Relaxed structures: amorphous Al58Zr23Mg19 oxide

A learned potential made each cell by melting and quenching, and DFT then relaxed it at 0 K.

A cell of the glass, with its volume free (Al24Mg8O62Zr9), relaxed in r2SCAN+rVV10:
103
Lattice="10.4792 0 0 0 10.4792 0 0 0 10.4792" pbc="T T T"
O 7.282 6.846 0.049
Al 3.709 4.045 0.109
Al 0.698 1.743 0.344
O 4.62 5.641 0.422
Al 6.505 8.417 0.424
Al 0.909 4.755 0.475
Al 9.082 7.161 0.539
O 7.055 4.251 0.558
O 10.405 3.297 0.658
O 4.57 2.531 0.786
O 10.375 8.351 1.131
O 2.875 7.876 1.224
O 2.426 4.007 1.316
Al 6.28 2.767 1.36
O 1.503 0.964 1.648
O 7.493 9.163 1.733
Zr 6.419 5.714 1.915
O 0.965 5.823 1.989
O 5.622 7.641 2.036
Al 4.185 8.713 2.133
O 4.79 10.353 2.131
O 8.521 6.587 2.193
Mg 3.324 1.546 2.276
O 6.858 1.669 2.624
Zr 1.28 7.837 2.563
Al 6.527 10.434 2.589
O 5.77 3.991 2.699
Al 2.235 4.699 2.937
O 8.709 3.866 3.123
Al 7.518 7.889 3.197
Mg 0.428 0.643 3.263
O 8.93 0.386 3.41
O 3.68 5.665 3.405
O 3.234 8.554 3.637
O 3.291 3.234 3.786
Zr 9.585 5.462 3.883
O 0.905 9.34 3.89
Al 4.678 4.288 4.02
O 6.823 6.361 3.966
O 2.232 1.042 4.136
O 0.942 4.293 4.122
O 6.618 9.27 4.069
Zr 8.344 2.21 4.166
O 0.687 6.848 4.288
O 8.863 8.137 4.359
Mg 3.913 7.044 4.662
Al 8.345 9.84 4.729
O 10.328 1.977 4.78
Al 2.663 9.933 4.762
Zr 1.743 2.703 5.175
O 7.176 0.712 5.274
O 4.198 10.43 5.424
O 5.498 4.554 5.526
Al 5.615 9.525 5.641
O 8.759 5.19 5.69
Zr 0.206 8.308 5.676
O 5.296 7.743 5.859
O 9.464 9.864 6.101
Zr 6.863 6.18 6.178
O 8.341 2.553 6.319
O 2.962 6.541 6.258
O 1.811 9.421 6.285
Mg 9.911 1.184 6.686
Al 7.097 1.249 6.943
O 2.747 3.721 6.911
O 1.36 1.545 6.993
Mg 4.764 3.846 7.187
O 0.255 6.949 7.239
O 7.865 7.719 7.155
O 6.321 9.933 7.244
Al 8.935 3.916 7.305
O 0.274 4.053 7.334
Al 4.165 7.267 7.375
Zr 1.756 5.678 7.581
O 5.913 2.24 7.683
O 5.431 6.062 7.754
O 3.938 8.949 7.831
O 8.417 0.496 8.04
O 7.869 5.13 8.081
Al 7.891 9.21 8.144
Zr 2.47 10.464 8.081
Al 1.548 3.003 8.176
Mg 9.131 6.68 8.326
O 8.99 2.867 8.841
O 3.025 6.737 8.817
Al 5.233 9.647 8.808
O 4.279 0.632 9.091
O 4.673 3.76 9.135
O 1.309 9.501 9.242
O 1.762 1.781 9.412
Al 5.278 2.075 9.39
O 1.912 4.456 9.403
Mg 6.23 5.28 9.37
O 9.154 8.403 9.384
Al 8.399 1.389 9.569
O 6.863 9.537 9.573
O 9.94 5.807 10.182
O 4.861 8.428 10.19
Al 10.351 9.437 10.191
O 6.837 1.762 10.328
Mg 8.848 4.131 10.284
O 9.762 0.625 10.443
Al 3.729 7.104 10.359

A cell of the glass, with its volume free (Al22Mg7O58Zr9), relaxed in r2SCAN+rVV10:
96
Lattice="10.2555 0 0 0 10.2555 0 0 0 10.2555" pbc="T T T"
O 8.413 2.836 0.17
O 2.969 7.332 0.524
O 7.292 9.078 0.568
O 3.726 2.146 0.795
O 0.921 2.649 0.786
O 6.003 4.198 0.906
O 0.597 8.588 0.882
O 10.216 5.403 0.98
Al 2.711 9.02 0.991
O 5.717 6.859 1.101
O 6.634 1.119 1.229
Mg 1.887 5.886 1.337
Al 8.258 0.163 1.432
Al 7.039 2.889 1.416
O 4.422 9.542 1.404
Al 5.859 8.542 1.465
Al 9.652 2.919 1.632
Al 2.361 2.883 1.709
Al 6.885 5.539 1.769
O 3.145 4.463 2.054
Zr 4.794 1.185 2.236
O 8.177 4.027 2.334
O 9.051 1.442 2.409
O 8.153 6.678 2.489
Al 0.38 8.625 2.646
O 2.02 9.544 2.642
O 8.901 9.27 2.756
O 0.975 6.859 2.989
O 5.983 2.577 3.052
O 0.346 3.584 3.12
Zr 9.645 5.434 3.096
O 2.55 1.98 3.224
O 6.22 8.694 3.169
O 6.147 5.277 3.457
Al 7.802 8.071 3.513
Zr 4.157 5.065 3.72
O 3.511 6.938 4.044
Al 2.415 0.286 4.097
O 4.288 0.427 4.163
Mg 9.377 0.65 4.234
Mg 4.644 8.553 4.335
Al 1.399 2.945 4.403
Al 1.832 7.539 4.538
O 0.353 8.708 4.49
Zr 6.953 3.459 4.633
O 2.378 4.432 4.609
O 8.591 4.965 4.874
O 1.103 1.206 5.061
O 8.106 7.52 5.119
O 8.536 2.253 5.17
O 2.725 9.047 5.189
O 4.888 3.875 5.254
O 1.027 6.591 5.832
Al 4.985 0.577 5.863
O 6.278 1.698 5.941
O 8.691 9.977 5.901
Al 7.575 6.031 6.045
O 5.556 9.173 5.978
O 0.768 3.421 6.109
Al 1.711 4.978 6.14
O 5.843 6.423 6.398
Zr 9.634 8.209 6.386
Al 7.868 1.133 6.544
Mg 9.156 3.851 6.688
O 7.132 4.263 6.721
Al 0.742 1.599 6.881
Al 2.715 9.403 6.93
O 3.676 0.606 7.028
Al 5.338 7.916 7.136
Zr 5.054 4.378 7.227
O 3.045 5.18 7.211
O 0.987 9.763 7.237
O 8.775 6.468 7.272
O 9.282 1.908 7.567
O 3.62 8.039 7.605
O 7.277 0.644 8.325
O 1.615 1.927 8.326
O 10.059 4.498 8.388
O 4.604 3 8.524
O 9.022 8.65 8.453
O 0.97 7.351 8.738
O 6.241 8.099 8.651
Mg 3.407 1.409 8.883
O 4.904 5.719 8.938
Zr 2.852 6.522 8.88
Al 7.503 9.291 9.067
Al 8.516 1.66 9.159
Mg 1.145 3.486 9.309
Zr 9.553 6.119 9.305
Zr 0.528 9.46 9.358
Al 6.187 6.615 9.665
O 2.485 9.951 9.74
O 2.448 4.819 9.869
O 9.242 0.371 10.138
O 7.721 5.965 10.079
Mg 4.334 4.045 10.228

A cell of the glass, with its volume free (Al22Mg7O58Zr9), relaxed in r2SCAN+rVV10:
96
Lattice="10.3907 0 0 0 10.3907 0 0 0 10.3907" pbc="T T T"
Zr 7.158 9.573 0.023
O 8.982 0.297 0.101
O 7.375 4.38 0.129
Al 7.977 2.644 0.22
O 5.067 9.347 0.344
O 9.697 2.832 0.493
Al 5.969 5.008 0.995
O 6.972 1.434 1.152
Mg 3.087 6.356 1.168
O 1.056 0.465 1.288
Al 2.219 1.774 1.514
Mg 1.46 8.824 1.532
O 3.78 0.916 1.572
O 1.209 6.883 1.577
O 7.919 8.87 1.73
Al 4.284 9.634 1.877
O 5.423 3.679 1.97
Zr 9.487 0.303 2.142
O 6.383 6.252 2.136
Zr 5.406 1.855 2.497
Al 7.605 7.374 2.634
O 3.129 8.597 2.593
O 2.331 2.816 2.828
O 3.414 5.528 2.885
O 0.321 9.371 2.995
Al 0.494 6.443 3.068
O 5.45 10.037 3.069
O 9.63 1.868 3.294
O 9.226 7.08 3.288
Al 2.404 4.317 3.636
O 0.569 4.799 3.675
Mg 5.056 6.186 3.823
O 6.897 1.636 4.106
O 8.572 9.984 4.074
O 6.788 7.652 4.196
Al 9.88 8.537 4.234
Al 2.754 8.34 4.325
O 4.605 2.234 4.505
O 1.139 7.479 4.458
Al 8.596 1.514 4.625
Zr 6.625 9.644 4.619
Al 9.839 4.296 4.979
Al 6.22 3.026 5.084
O 5.914 4.839 5.094
O 3.938 7.306 5.07
O 2.691 9.921 5.168
O 8.315 3.287 5.292
Al 3.844 0.903 5.422
O 2.685 4.415 5.403
O 9.402 5.786 5.822
Mg 7.655 6.883 5.887
O 9.562 8.394 5.946
O 5.287 0.034 6
O 0.297 3.137 6.012
O 8.515 0.839 6.304
Mg 2.984 6.178 6.322
Al 1.985 3.234 6.485
O 7.127 8.754 6.456
O 2.789 1.644 6.662
Al 10.354 6.985 6.716
Al 5.691 4.84 6.837
O 6.054 3.077 6.895
Mg 1.76 10.223 6.918
Al 8.78 9.58 7.133
Zr 8.987 2.63 7.346
O 1.55 6.901 7.465
Al 5.941 9.679 7.526
O 6.813 5.954 7.635
O 4.335 5.589 7.702
O 0.025 9.943 7.771
O 2.233 3.817 8.103
O 4.907 8.356 8.231
O 9.335 4.356 8.296
O 9.52 7.213 8.282
O 0.152 2.052 8.403
O 5.177 0.628 8.531
Al 5.882 2.228 8.472
O 7.556 9.818 8.481
Mg 3.224 1.772 8.738
Al 5.552 6.785 8.827
O 2.537 10.264 8.827
O 7.579 2.265 8.903
Al 3.586 4.628 9.095
O 4.602 3.162 9.191
Zr 8.372 5.895 9.299
Al 3.818 9.16 9.407
Zr 0.463 0.386 9.623
Zr 0.995 7.076 9.606
Zr 0.589 3.792 9.687
O 6.988 7.398 9.82
O 2.218 5.226 10.095
O 1.977 2.281 10.234
O 4.828 5.718 10.174
O 2.88 7.906 10.201
O 10.043 5.651 10.345
O 0.365 8.797 10.259

A cell of the glass, with its volume free (Al24Mg8O62Zr9), relaxed in r2SCAN+rVV10:
103
Lattice="10.4652 0 0 0 10.4652 0 0 0 10.4652" pbc="T T T"
Al 4.224 4.902 0.231
O 9.634 8.453 0.225
Al 5.886 10 0.189
O 5.959 4.994 0.537
O 8.415 5.856 0.545
Mg 10.367 6.56 0.679
Al 0.073 3.275 1.029
Al 3.132 7.93 1
O 7.4 8.229 1.167
O 0.23 1.55 1.466
O 2.966 1.872 1.597
O 8.369 0.338 1.656
O 0.469 4.919 1.72
O 4.658 7.242 1.667
O 3.384 4.693 1.76
Zr 6.684 6.473 1.788
Al 8.971 8.903 1.923
O 5.776 10.172 1.949
O 1.878 7.057 2.032
O 0.33 9.326 2.221
O 3.098 9.31 2.178
Zr 1.738 0.38 2.396
O 9.186 3.268 2.363
O 9.543 7.157 2.589
Al 9.223 1.54 2.68
Al 3.372 3.171 2.692
Al 2.054 5.407 2.77
Al 7.045 0.084 3.141
O 7.45 5.125 3.232
Al 0.695 7.777 3.237
Zr 4.808 8.735 3.211
Zr 9.524 5.066 3.263
O 1.841 3.657 3.53
O 6.215 7.371 3.644
O 8.357 9.363 3.629
O 4.72 2.777 3.708
Mg 6.664 3.285 3.833
O 10.362 0.921 3.913
O 7.659 1.582 3.862
O 0.729 6.081 4.061
O 2.627 0.902 4.226
O 3.114 5.725 4.314
O 5.657 10.229 4.469
Al 9.754 9.836 4.588
Mg 1.075 2.248 4.715
O 0.765 8.852 4.695
Mg 7.024 6.136 4.96
O 4.082 8.215 5.147
Al 4.039 1.816 5.152
O 10.124 3.978 5.152
O 7.408 4.098 5.595
Zr 1.6 5.002 5.637
Al 4.061 6.476 5.555
O 2.779 3.001 5.868
Mg 1.94 9.949 5.868
Mg 7.091 1.029 5.969
O 5.457 5.577 5.991
O 8.373 7.013 5.957
O 5.5 2.299 6.105
Al 4.972 9.456 6.116
O 9.1 10.13 6.178
Al 8.896 3.757 6.444
O 3.714 0.192 6.529
O 0.896 1.191 6.521
Al 5.914 3.965 6.579
O 0.614 6.47 6.817
O 3.018 5.922 6.877
Mg 7.958 8.71 6.875
O 6.443 9.825 6.91
O 8.584 2.131 6.966
Al 9.766 0.894 7.224
Al 1.979 2.376 7.284
Al 9.391 6.577 7.295
O 0.958 3.769 7.516
O 4.211 8.313 7.746
O 8.943 4.913 7.86
O 1.587 9.177 7.869
O 6.087 3.83 8.307
Zr 2.038 7.007 8.281
O 9.095 7.971 8.342
O 2.881 1.672 8.532
Zr 3.519 10.142 8.696
O 9.871 0.578 8.939
Al 0.357 4.239 9.08
Al 5.023 7.462 9.098
O 6.696 7.059 9.191
Al 5.546 2.509 9.433
O 0.716 5.934 9.411
O 5.051 0.804 9.624
O 3.801 6.239 9.59
Zr 7.645 4.518 9.729
Zr 0.545 9.564 9.68
O 7.353 9.861 9.704
Al 8 8.174 9.815
O 9.469 3.562 10.04
O 4.113 3.262 10.087
O 2.047 8.139 10.075
Mg 8.364 1.051 10.194
O 1.398 3.31 10.225
O 4.571 8.866 10.179
O 2.101 0.256 10.328
Al 2.692 2.128 10.298
O 7.095 2.55 10.254

A cell of the glass, with its volume free (Al22Mg7O58Zr9), relaxed in r2SCAN+rVV10:
96
Lattice="10.3284 0 0 0 10.3284 0 0 0 10.3284" pbc="T T T"
O 5.435 5.81 0.061
O 1.006 7.167 0.071
O 2.66 2.827 0.298
O 3.807 8.047 0.552
O 0.452 4.608 0.674
Al 3.953 9.77 0.723
Mg 1.49 1.4 0.783
O 8.206 4.729 0.791
O 2.993 5.619 0.943
Mg 6.143 1.36 1.094
O 6.456 8.112 1.286
O 10.217 9.466 1.31
O 10.038 1.924 1.446
O 5.726 3.321 1.48
Mg 3.721 3.725 1.539
Al 1.282 5.888 1.609
O 7.508 0.211 1.879
Zr 4.699 6.643 1.944
Zr 8.078 6.749 1.911
Mg 9.56 3.737 1.971
O 2.417 10.249 2.014
Al 9.2 0.544 2.062
O 4.937 0.076 2.2
Al 1.257 8.985 2.352
O 10.005 6.449 2.486
O 2.07 7.406 2.526
O 6.476 5.85 2.641
Al 6.425 9.317 2.862
O 3.266 2.322 3.043
O 1.493 4.803 3.108
Al 3.576 0.612 3.162
O 4.2 4.8 3.268
O 7.939 8.299 3.27
O 4.911 8.056 3.439
Zr 6.286 4.007 3.613
O 8.511 4.182 3.653
O 9.469 0.742 3.843
O 6.356 2.094 3.865
O 0.528 8.918 3.924
Zr 0.892 6.873 4.182
Zr 2.66 3.782 4.297
O 3.498 9.986 4.657
Zr 8.864 9.266 4.799
O 6.787 10.009 4.818
Al 3.995 8.218 4.985
O 1.723 1.847 5.199
Al 9.352 4.383 5.175
O 9.551 7.358 5.219
Al -0.001 1.405 5.257
Al 6.18 1.308 5.425
O 0.619 5.151 5.447
O 2.521 7.192 5.442
O 5.817 4.335 5.557
O 4.463 1.959 5.752
Al 3.057 0.885 5.869
O 9.647 2.856 5.956
O 3.152 4.466 6.212
O 8.232 5.367 6.218
O 9.938 0.022 6.308
O 5.091 7.904 6.281
O 6.924 2.466 6.694
Al 8.917 6.911 6.738
Al 4.602 3.549 6.794
O 8.137 8.565 6.892
Al 7.101 4.236 6.953
Zr 1.818 5.806 7.069
Al 6.298 8.821 7.076
O 2.942 10.322 7.317
O 6.05 0.238 7.372
O 10.216 6.553 7.84
Mg 9.869 2.713 7.927
Al 9.189 9.88 7.947
O 5.713 4.613 8.014
Al 7.079 1.494 8.15
O 3.766 2.682 8.125
O 8.736 1.199 8.277
O 1.122 4.298 8.353
Mg 5.077 6.47 8.414
O 3.107 6.562 8.438
Al 1.718 0.076 8.53
O 8.332 4.13 8.518
Mg 4.399 0.792 8.601
O 6.226 7.967 8.624
O 1.079 1.71 8.683
O 0.392 9.281 8.708
Al 2.268 3.02 8.972
O 6.334 2.194 9.537
O 8.367 9.341 9.527
Zr 9.714 5.357 9.57
O 2.812 0.136 9.893
Al 6.711 8.895 10.025
Zr 6.535 4.174 10.099
Al 2.726 6.934 10.089
Al 9.926 8.484 10.134
O 5.432 10.168 10.079
O 8.825 7.052 10.325

A cell of the glass, with its volume free (Al22Mg8O59Zr9), relaxed in r2SCAN+rVV10:
98
Lattice="10.3037 0 0 0 10.3037 0 0 0 10.3037" pbc="T T T"
Al 6.96 2.167 0.126
O 3.319 8.771 0.154
Zr 9.912 8.352 0.334
O 6.292 8.462 0.44
O 5.418 2.971 0.467
O 2.213 1.165 0.605
O 4.861 0.394 0.815
O 8.98 4.279 0.753
Zr 2.735 7.103 1.029
O 10.224 1.597 1.113
Al 7.551 5.378 1.111
Al 6.606 10.001 1.338
O 3.912 5.383 1.433
O 8.731 6.728 1.371
O 1.186 8.716 1.413
O 8.579 9.524 1.496
O 1.175 5.872 1.551
O 7.391 1.453 1.705
Zr 3.059 9.957 1.843
Al 1.427 2.177 2.041
Al 9.979 5.114 1.991
Al 9.008 0.824 2.158
Mg 4.976 3.83 2.181
O 3.101 2.913 2.456
O 6.651 4.845 2.489
Mg 7.91 8.041 2.677
O 3.43 8.116 2.714
O 0.563 3.61 2.8
Mg 2.386 4.742 2.905
O 6.498 9.342 3.076
O 1.652 0.815 3.172
O 4.162 0.401 3.374
O 9.12 5.188 3.55
O 9.44 0.611 3.904
O 5.158 3.433 4.131
O 9.114 7.939 4.147
O 2.624 6.132 4.282
Al 5.33 9.757 4.289
Zr 3.609 2.153 4.389
Al 3.008 7.826 4.426
Al 10.076 3.76 4.453
Zr 6.95 4.378 4.486
Al 0.904 0.088 4.645
O 8.365 2.969 4.579
O 2.258 3.656 4.928
O 1.626 8.798 4.944
Al 9.241 6.35 4.971
O 7.423 6.168 5.225
O 4.446 8.552 5.278
O 5.295 0.703 5.543
Al 8.961 1.48 5.46
O 0.195 5.16 5.513
Al 8.882 8.772 5.638
O 2.236 0.935 5.687
O 0.119 2.441 5.7
Al 1.975 5.347 5.732
O 9.955 10.096 6.181
Mg 6.246 7.226 6.502
O 7.415 8.989 6.543
O 3.936 2.541 6.592
O 6.291 3.895 6.611
O 4.584 5.996 6.63
O 9.614 7.398 6.554
Zr 3.724 0.087 6.861
O 7.91 1.347 6.863
Mg 6.043 1.926 6.868
Al 4.391 4.262 6.948
O 2.08 6.716 6.891
Zr 1.67 2.574 7.009
Mg 1.119 8.373 6.965
O 2.44 4.397 7.309
Al 3.689 7.145 7.74
O 2.976 8.831 7.727
O 7.411 6.168 7.916
Al 9.152 6.719 8.146
Zr 8.315 10.134 8.163
Al 6.668 4.605 8.339
O 5.342 7.869 8.292
O 4.929 0.774 8.358
O 2.298 1.155 8.381
O 9.834 5.096 8.452
Mg 1.447 5.678 8.542
O 4.948 4.184 8.632
O 0.192 2.529 8.783
O 7.628 3.278 9.143
O 0.414 7.348 9.068
O 8.292 8.137 9.053
O 3.228 6.276 9.345
O 10.098 10.068 9.271
Al 9.349 3.725 9.367
Al 6.67 7.338 9.392
O 7.218 0.591 9.612
Mg 4.92 9.345 9.569
Al 0.798 1.154 9.738
Zr 3.866 1.898 9.847
O 2.8 3.56 9.955
Al 4.052 4.813 10.028
O 6.453 5.683 10.098
